Relaxed structures from a DFT study of octamethylcyclotetrasiloxane adsorbed on hydroxylated α-Al2O3(0001), with 15.3 bridging OH per nm²

They can include metastable forms and reference structures, such as a clean host or a free molecule. Learned potentials proposed many of the starting structures, and made any amorphous part.

The free adsorbate (C8H24O4Si4), relaxed in r2SCAN+rVV10:
40
C8H24O4Si4
C 2.078 0.57 2.283
Si 2.042 -0.007 0.521
C 3.729 -0.372 -0.151
O 1.364 1.139 -0.434
Si 0.006 2.056 -0.466
C 0.373 3.723 0.251
C -0.579 2.14 -2.224
O -1.136 1.35 0.475
Si -2.054 -0.008 0.473
C -3.725 0.377 -0.226
C -2.13 -0.64 2.216
O -1.354 -1.124 -0.501
Si 0.006 -2.04 -0.529
C -0.377 -3.729 0.126
C 0.631 -2.07 -2.275
O 1.125 -1.365 0.459
H 2.7 1.461 2.397
H 1.069 0.819 2.623
H 2.473 -0.203 2.946
H 4.367 0.514 -0.12
H 3.664 -0.7 -1.191
H 4.22 -1.161 0.421
H 1.162 4.229 -0.31
H -0.512 4.363 0.241
H 0.705 3.63 1.288
H 0.192 2.552 -2.879
H -1.469 2.765 -2.318
H -0.829 1.141 -2.591
H -4.363 -0.509 -0.238
H -3.636 0.738 -1.253
H -4.23 1.149 0.359
H -1.13 -0.899 2.571
H -2.754 -1.534 2.288
H -2.541 0.112 2.893
H -1.152 -4.217 -0.468
H 0.508 -4.368 0.117
H -0.733 -3.669 1.157
H 0.89 -1.06 -2.605
H -0.124 -2.462 -2.96
H 1.524 -2.692 -2.367

A slab (Al49C8H45O88Si4), relaxed in r2SCAN+rVV10 with the first 35 atoms held:
194
Lattice="12.5758 0 0 -6.2879 10.891 0 0 0 31" pbc="T T F"
Al 0.001 0 5
Al 8.085 1.556 5
Al 3.594 3.112 5
Al -0.897 4.668 5
Al 7.187 6.224 5
Al 2.696 7.78 5
Al -1.796 9.335 5
O 11.002 0.59 5.137
O 1.299 1.069 5.137
O 3.871 1.453 5.137
O 6.511 2.146 5.137
O 9.383 2.625 5.137
O -0.621 3.009 5.137
O 2.019 3.702 5.137
O 4.892 4.181 5.137
O 7.464 4.565 5.137
O -2.472 5.258 5.137
O 0.401 5.737 5.137
O 2.972 6.121 5.137
O 5.612 6.814 5.137
O -4.091 7.293 5.137
O -1.519 7.677 5.137
O 1.121 8.369 5.137
O 3.994 8.848 5.137
O 6.565 9.233 5.137
O -3.37 9.925 5.137
O -0.498 10.404 5.137
O 2.074 10.789 5.137
Al 5.391 1.038 6.002
Al 0.899 2.594 6.002
Al 8.984 4.149 6.002
Al 4.492 5.705 6.002
Al 0.001 7.261 6.002
Al -4.49 8.817 6.002
Al 3.594 10.373 6.002
Al 2.696 0.519 6.281
Al 10.78 2.075 6.281
Al 6.289 3.631 6.28
Al 1.797 5.187 6.281
Al -2.694 6.742 6.281
Al 5.39 8.299 6.281
Al 0.899 9.854 6.281
O 4.275 0.066 7.28
O 6.789 0.56 7.277
O 9.598 0.933 7.279
O -0.216 1.621 7.282
O 2.297 2.115 7.278
O 5.106 2.489 7.278
O 7.869 3.177 7.28
O 10.383 3.67 7.279
O 0.615 4.045 7.28
O 3.377 4.733 7.28
O 5.891 5.227 7.276
O 8.7 5.6 7.279
O -1.114 6.289 7.281
O 1.399 6.782 7.279
O 4.208 7.156 7.279
O 6.97 7.845 7.279
O -3.092 8.339 7.277
O -0.283 8.712 7.279
O 2.479 9.4 7.281
O 4.992 9.894 7.279
O -4.775 10.268 7.28
Al 3.595 3.111 8.148
Al 7.187 6.222 8.148
Al -1.795 9.334 8.15
Al 8.086 1.555 8.151
Al -0.897 4.666 8.153
Al 2.696 7.778 8.151
Al -6.286 10.89 8.153
Al 5.388 1.039 8.61
Al 0.896 2.593 8.613
Al 8.981 4.15 8.612
Al 4.49 5.705 8.611
Al -0.002 7.262 8.612
Al -4.494 8.818 8.611
Al 3.592 10.374 8.611
O 8.358 0.12 9.462
O 11.187 0.478 9.47
O 1.112 0.965 9.47
O 3.868 1.676 9.462
O 6.695 2.034 9.468
O 9.197 2.521 9.466
O -0.62 3.232 9.469
O 2.202 3.59 9.468
O 4.708 4.074 9.462
O 7.46 4.787 9.462
O -2.285 5.144 9.468
O 0.215 5.633 9.47
O 2.97 6.345 9.463
O 5.797 6.701 9.463
O 8.301 7.186 9.461
O -1.522 7.899 9.462
O 1.305 8.255 9.47
O 3.808 8.742 9.468
O 6.563 9.457 9.464
O -3.188 9.813 9.468
O -0.686 10.301 9.463
Al 2.696 0.518 10.39
Al 10.78 2.075 10.389
Al 6.29 3.63 10.392
Al 1.798 5.187 10.388
Al -2.692 6.74 10.386
Al 5.391 8.296 10.387
Al 0.896 9.853 10.383
Al 12.554 0.018 10.728
Al 8.061 1.578 10.722
Al 3.574 3.129 10.713
Al -0.917 4.688 10.726
Al 7.169 6.24 10.714
Al 2.678 7.794 10.723
Al -1.82 9.354 10.72
O 6.939 0.443 11.611
H 4.823 0.598 11.649
O 9.604 1.1 11.557
O -0.423 1.539 11.638
O 2.451 2.003 11.612
O 5.115 2.655 11.562
O 7.659 3.097 11.63
O -2.042 3.556 11.614
O 0.625 4.217 11.579
O 3.181 4.66 11.609
O 6.033 5.121 11.603
H 3.933 5.278 11.622
O 8.711 5.763 11.557
O -1.318 6.212 11.632
O 1.559 6.668 11.623
H -0.567 6.83 11.646
O 4.22 7.324 11.571
O 6.772 7.77 11.609
O -2.948 8.223 11.605
H 7.518 8.395 11.619
O -0.278 8.882 11.559
O 2.284 9.328 11.619
O 5.141 9.776 11.611
H 3.039 9.942 11.598
O -4.766 10.434 11.569
O -2.219 10.875 11.629
H 0.331 2.153 11.66
H 8.409 3.715 11.654
H 7.329 0.157 12.441
H 2.846 1.723 12.441
H -1.65 3.262 12.438
H -2.577 7.938 12.444
H 9.768 1.314 12.476
H 5.288 2.886 12.474
H 0.782 4.502 12.479
H 6.366 4.868 12.467
H 8.887 5.987 12.47
H 1.949 6.386 12.456
H 4.402 7.528 12.489
H -0.134 9.125 12.473
H 5.498 9.49 12.457
H -4.597 10.675 12.479
H 3.517 3.818 13.611
H 7.53 7.184 13.594
H 1.451 8.557 13.683
H 3.264 10.145 13.731
H 10.822 0.375 14.222
H 0.068 7.586 14.194
C 0.839 8.277 14.547
C 7.765 7.022 14.65
C 3.694 10.667 14.589
C 3.643 3.586 14.672
H 4.516 2.94 14.808
H 8.236 6.044 14.779
H 0.347 9.174 14.935
H 9.226 0.454 14.995
H 2.761 3.031 15.004
H -4.1 7.791 14.964
O 5.244 5.865 15.212
O 2.587 6.159 15.21
O 5.43 8.528 15.211
Si 3.824 5.157 15.623
Si 6.199 7.132 15.619
Si 1.87 7.485 15.863
Si 4.266 9.474 15.882
O 3.035 8.515 16.383
H 12.089 0.068 17.116
H 0.101 6.257 17.062
C 0.849 7.005 17.335
C 4.925 10.359 17.374
C 3.788 4.847 17.46
C 6.53 7.111 17.452
H 2.881 4.306 17.74
H 6.991 6.165 17.748
H 0.322 7.874 17.735
H 7.217 7.915 17.726
H 10.455 0.143 17.78
H 4.645 4.242 17.766
H 3.814 5.773 18.038
H 5.621 7.235 18.043
H 1.463 6.591 18.137
H 5.212 9.667 18.167

A slab (Al49C8H45O88Si4), relaxed in r2SCAN+rVV10 with the first 35 atoms held:
194
Lattice="12.5758 0 0 -6.2879 10.891 0 0 0 31" pbc="T T F"
Al 0.001 0 5
Al 8.085 1.556 5
Al 3.594 3.112 5
Al -0.897 4.668 5
Al 7.187 6.224 5
Al 2.696 7.78 5
Al -1.796 9.335 5
O 11.002 0.59 5.137
O 1.299 1.069 5.137
O 3.871 1.453 5.137
O 6.511 2.146 5.137
O 9.383 2.625 5.137
O -0.621 3.009 5.137
O 2.019 3.702 5.137
O 4.892 4.181 5.137
O 7.464 4.565 5.137
O -2.472 5.258 5.137
O 0.401 5.737 5.137
O 2.972 6.121 5.137
O 5.612 6.814 5.137
O -4.091 7.293 5.137
O -1.519 7.677 5.137
O 1.121 8.369 5.137
O 3.994 8.848 5.137
O 6.565 9.233 5.137
O -3.37 9.925 5.137
O -0.498 10.404 5.137
O 2.074 10.789 5.137
Al 5.391 1.038 6.002
Al 0.899 2.594 6.002
Al 8.984 4.149 6.002
Al 4.492 5.705 6.002
Al 0.001 7.261 6.002
Al -4.49 8.817 6.002
Al 3.594 10.373 6.002
Al 2.696 0.519 6.281
Al 10.78 2.075 6.281
Al 6.289 3.631 6.281
Al 1.797 5.187 6.281
Al -2.694 6.742 6.281
Al 5.39 8.298 6.281
Al 0.899 9.854 6.281
O 4.275 0.065 7.281
O 6.789 0.558 7.278
O 9.598 0.933 7.279
O -0.217 1.621 7.28
O 2.297 2.115 7.277
O 5.106 2.488 7.279
O 7.869 3.177 7.281
O 10.382 3.67 7.278
O 0.615 4.044 7.278
O 3.376 4.733 7.28
O 5.89 5.227 7.277
O 8.7 5.6 7.279
O -1.115 6.289 7.281
O 1.399 6.782 7.279
O 4.207 7.156 7.28
O 6.97 7.844 7.28
O -3.092 8.338 7.279
O -0.283 8.712 7.279
O 2.479 9.4 7.281
O 4.992 9.894 7.278
O -4.774 10.267 7.278
Al 3.594 3.11 8.149
Al -6.286 10.889 8.148
Al 8.086 1.554 8.151
Al -0.896 4.666 8.15
Al 7.187 6.222 8.151
Al 2.695 7.778 8.152
Al -1.795 9.333 8.152
Al 5.387 1.038 8.612
Al 0.897 2.593 8.612
Al 8.981 4.149 8.611
Al 4.487 5.706 8.611
Al -0.002 7.26 8.613
Al -4.493 8.817 8.612
Al 3.591 10.372 8.612
O 8.363 0.12 9.468
O 11.184 0.478 9.468
O 1.113 0.96 9.462
O 3.865 1.675 9.46
O 6.699 2.032 9.464
O 9.199 2.521 9.469
O -0.623 3.231 9.465
O 2.202 3.59 9.469
O 4.704 4.075 9.462
O 7.462 4.788 9.463
O -2.289 5.143 9.469
O 0.215 5.627 9.463
O 2.968 6.341 9.466
O 5.796 6.7 9.468
O 8.298 7.188 9.466
O -1.521 7.901 9.464
O 1.304 8.259 9.467
O 3.805 8.74 9.466
O 6.563 9.453 9.462
O -3.188 9.813 9.471
O -0.684 10.301 9.469
Al 2.694 0.517 10.393
Al 10.781 2.074 10.39
Al 6.291 3.629 10.381
Al 1.796 5.182 10.395
Al -2.695 6.742 10.385
Al 5.389 8.294 10.388
Al 0.9 9.852 10.389
Al 12.556 0.014 10.713
Al 8.065 1.577 10.723
Al 3.575 3.126 10.717
Al -0.917 4.683 10.719
Al 7.163 6.243 10.723
Al 2.672 7.796 10.723
Al -1.819 9.357 10.724
O 5.124 2.646 11.54
O 6.944 0.443 11.617
H 4.815 0.609 11.644
O 9.604 1.108 11.584
O -0.415 1.542 11.614
O 2.436 2.004 11.596
H 0.339 2.156 11.643
O 7.663 3.099 11.63
O -2.035 3.555 11.623
O 0.62 4.217 11.581
O 3.179 4.649 11.63
O 6.036 5.109 11.609
H 3.931 5.267 11.633
O 8.704 5.77 11.569
O -1.313 6.214 11.611
O 1.532 6.671 11.593
H -0.557 6.826 11.634
O 4.213 7.317 11.564
O 6.76 7.763 11.631
O -2.943 8.222 11.611
O -0.278 8.882 11.572
O 2.273 9.317 11.636
O 5.134 9.777 11.595
O -4.773 10.437 11.576
O -2.221 10.878 11.632
H 8.416 3.715 11.652
H 7.511 8.38 11.655
H 3.031 9.926 11.658
H 7.36 0.149 12.431
H 6.424 4.813 12.435
H -2.553 7.935 12.441
H 5.497 9.499 12.439
H 9.744 1.418 12.479
H 2.754 1.743 12.463
H 5.304 2.845 12.457
H -1.639 3.273 12.453
H 0.756 4.471 12.495
H 8.845 6.03 12.479
H 1.849 6.425 12.463
H 4.383 7.535 12.48
H -0.118 9.152 12.475
H -4.616 10.703 12.483
H 11.822 0.513 13.573
H -2.027 5.497 13.568
H 3.709 3.367 13.771
H 3.112 5.614 13.859
H 4.369 1.767 14.182
H 2.648 7.238 14.414
C 11.801 0.253 14.634
C 4.09 2.745 14.588
H 9.304 4.75 14.599
C -2.371 5.37 14.599
C 3.006 6.256 14.739
H 6.099 10.235 14.793
H 10.766 0.039 14.915
H 4.995 3.217 14.982
H -2.631 6.355 14.998
O 1.502 1.831 15.243
O -0.892 3.025 15.174
H 4.005 6.392 15.164
O 0.377 5.367 15.291
Si -0.09 1.66 15.609
Si -1.039 4.598 15.615
Si 2.807 2.567 15.91
Si 1.851 5.524 15.992
O 2.367 4.043 16.47
H 3.689 0.563 17.037
C 3.432 1.578 17.349
H 1.328 7.569 17.27
C -0.261 1.377 17.443
C -1.415 4.712 17.435
C 1.738 6.585 17.509
H 0.175 0.412 17.716
H 11.265 1.364 17.744
H -2.33 4.165 17.673
H -1.564 5.754 17.73
H 4.33 2.034 17.772
H 2.727 6.733 17.948
H 0.244 2.146 18.031
H 2.688 1.508 18.143
H -0.615 4.302 18.054
H 1.101 6.131 18.27

A slab (Al49C8H45O88Si4), relaxed in r2SCAN+rVV10 with the first 35 atoms held:
194
Lattice="12.5758 0 0 -6.2879 10.891 0 0 0 31" pbc="T T F"
Al 0.001 0 5
Al 8.085 1.556 5
Al 3.594 3.112 5
Al -0.897 4.668 5
Al 7.187 6.224 5
Al 2.696 7.78 5
Al -1.796 9.335 5
O 11.002 0.59 5.137
O 1.299 1.069 5.137
O 3.871 1.453 5.137
O 6.511 2.146 5.137
O 9.383 2.625 5.137
O -0.621 3.009 5.137
O 2.019 3.702 5.137
O 4.892 4.181 5.137
O 7.464 4.565 5.137
O -2.472 5.258 5.137
O 0.401 5.737 5.137
O 2.972 6.121 5.137
O 5.612 6.814 5.137
O -4.091 7.293 5.137
O -1.519 7.677 5.137
O 1.121 8.369 5.137
O 3.994 8.848 5.137
O 6.565 9.233 5.137
O -3.37 9.925 5.137
O -0.498 10.404 5.137
O 2.074 10.789 5.137
Al 5.391 1.038 6.002
Al 0.899 2.594 6.002
Al 8.984 4.149 6.002
Al 4.492 5.705 6.002
Al 0.001 7.261 6.002
Al -4.49 8.817 6.002
Al 3.594 10.373 6.002
Al 2.696 0.519 6.28
Al 10.78 2.075 6.281
Al 6.289 3.631 6.281
Al 1.797 5.187 6.281
Al -2.694 6.743 6.281
Al 5.39 8.298 6.281
Al 0.899 9.854 6.281
O 4.275 0.066 7.281
O 6.789 0.559 7.278
O 9.597 0.933 7.279
O -0.217 1.622 7.281
O 2.297 2.115 7.277
O 5.106 2.489 7.278
O 7.869 3.177 7.281
O 10.382 3.671 7.279
O 0.614 4.045 7.28
O 3.377 4.733 7.28
O 5.891 5.227 7.278
O 8.7 5.601 7.279
O -1.115 6.288 7.282
O 1.399 6.783 7.279
O 4.208 7.156 7.279
O 6.97 7.845 7.28
O -3.092 8.339 7.278
O -0.283 8.712 7.279
O 2.479 9.401 7.281
O 4.992 9.894 7.278
O -4.774 10.268 7.278
Al 0.002 -0.001 8.148
Al 3.594 3.11 8.148
Al 8.086 1.554 8.151
Al -0.897 4.666 8.154
Al 7.188 6.222 8.151
Al 2.696 7.778 8.153
Al -1.794 9.334 8.152
Al 5.387 1.038 8.611
Al 0.895 2.594 8.612
Al 8.981 4.149 8.612
Al 4.488 5.706 8.611
Al -0.002 7.262 8.611
Al -4.493 8.818 8.611
Al 3.591 10.373 8.612
O 8.363 0.121 9.467
O 11.184 0.479 9.468
O 1.113 0.962 9.463
O 3.867 1.676 9.462
O 6.695 2.032 9.466
O 9.198 2.521 9.469
O -0.623 3.233 9.467
O 2.201 3.59 9.467
O 4.707 4.075 9.463
O 7.462 4.789 9.465
O -2.29 5.143 9.471
O 0.213 5.631 9.468
O 2.969 6.344 9.463
O 5.796 6.7 9.468
O 8.298 7.189 9.465
O -1.521 7.901 9.462
O 1.305 8.257 9.47
O 3.806 8.742 9.466
O 6.563 9.455 9.461
O -3.188 9.813 9.47
O -0.685 10.301 9.466
Al 2.695 0.518 10.391
Al 10.78 2.075 10.392
Al 6.288 3.628 10.386
Al 1.796 5.185 10.39
Al -2.695 6.742 10.384
Al 5.391 8.296 10.386
Al 0.899 9.853 10.388
Al 12.556 0.017 10.713
Al 8.064 1.574 10.722
Al 3.573 3.128 10.714
Al -0.919 4.686 10.729
Al 7.163 6.244 10.722
Al 2.674 7.799 10.725
Al -1.819 9.359 10.723
O 6.94 0.444 11.613
O 9.603 1.109 11.585
O -0.415 1.543 11.616
O 2.441 2.006 11.604
H 0.339 2.158 11.647
O 5.112 2.656 11.566
O 7.662 3.098 11.619
O -2.037 3.555 11.627
H 8.412 3.716 11.624
O 0.622 4.218 11.581
O 3.178 4.658 11.612
O 6.043 5.11 11.615
H 3.93 5.274 11.634
O 8.707 5.775 11.571
O -1.317 6.216 11.619
O 1.55 6.666 11.612
H -0.564 6.831 11.603
O 4.216 7.32 11.567
O 6.763 7.765 11.629
O -2.938 8.223 11.616
O -0.276 8.884 11.563
O 2.274 9.321 11.633
O 5.138 9.778 11.597
O -4.771 10.437 11.57
O -2.221 10.879 11.63
H 4.816 0.607 11.654
H 7.513 8.383 11.653
H 3.028 9.934 11.656
H 7.341 0.153 12.436
H 6.442 4.821 12.439
H 1.926 6.376 12.447
H -2.528 7.932 12.435
H 5.51 9.504 12.438
H 9.744 1.414 12.483
H 2.799 1.733 12.452
H 5.267 2.91 12.475
H -1.636 3.272 12.455
H 0.768 4.47 12.495
H 8.852 6.077 12.468
H 4.39 7.567 12.475
H -0.111 9.133 12.472
H -4.61 10.693 12.477
H 11.994 0.474 13.578
H 3.372 3.742 13.619
H 8.988 4.262 13.624
H 0.011 7.289 13.591
C 11.998 0.17 14.629
C 0.163 7.575 14.633
H 3.982 2.484 14.734
C 3.573 3.497 14.666
C 8.711 4.292 14.68
H 1.13 8.08 14.705
H 7.99 3.488 14.847
H 6.53 10.357 14.796
H 4.769 10.547 14.842
H 8.212 5.244 14.882
H -0.619 8.287 14.912
H 4.335 4.194 15.027
O 1.261 5.035 15.23
O 1.051 2.378 15.306
O 10.977 2.719 15.27
O -1.377 5.37 15.474
Si -0.388 1.685 15.663
Si 2.023 3.646 15.658
Si -2.362 4.095 15.732
Si 0.078 6.071 15.7
C -0.455 1.293 17.482
C 2.391 3.654 17.484
C 9.788 4.018 17.542
C 0.271 6.495 17.502
H 0.343 0.596 17.749
H 11.169 0.824 17.743
H 1.259 6.913 17.709
H 2.937 2.749 17.761
H 9.184 3.137 17.772
H 3.012 4.512 17.753
H 9.213 4.901 17.831
H -0.474 7.241 17.791
H -0.341 2.178 18.11
H 1.489 3.693 18.096
H 0.135 5.628 18.15
H -1.899 3.986 18.175

The free adsorbate (C8H24O4Si4), relaxed in r2SCAN+rVV10:
40
C8H24O4Si4
C 3.674 -0.335 -1.4
Si 2.212 -0.215 -0.274
C 2.691 -0.286 1.522
O 1.209 -1.457 -0.616
Si -0.197 -2.211 -0.269
C -0.344 -3.683 -1.379
C -0.221 -2.67 1.534
O -1.451 -1.211 -0.588
Si -2.165 0.159 -0.055
C -3.228 -0.215 1.417
C -3.141 0.868 -1.463
O -1.013 1.212 0.435
Si 0.24 2.153 -0.036
C -0.269 3.265 -1.429
C 0.801 3.103 1.453
O 1.454 1.202 -0.577
H 4.207 -1.276 -1.254
H 3.356 -0.288 -2.443
H 4.376 0.483 -1.225
H 3.174 -1.235 1.766
H 1.816 -0.186 2.168
H 3.384 0.519 1.777
H 0.484 -4.378 -1.224
H -1.277 -4.221 -1.202
H -0.329 -3.372 -2.425
H 0.628 -3.306 1.793
H -1.135 -3.208 1.792
H -0.172 -1.779 2.165
H -3.731 0.686 1.775
H -2.628 -0.609 2.24
H -3.993 -0.955 1.175
H -2.511 1.018 -2.341
H -3.585 1.83 -1.197
H -3.95 0.193 -1.75
H -1.128 3.881 -1.154
H 0.548 3.934 -1.709
H -0.538 2.686 -2.314
H 1.074 2.425 2.265
H 0.009 3.759 1.821
H 1.672 3.721 1.225
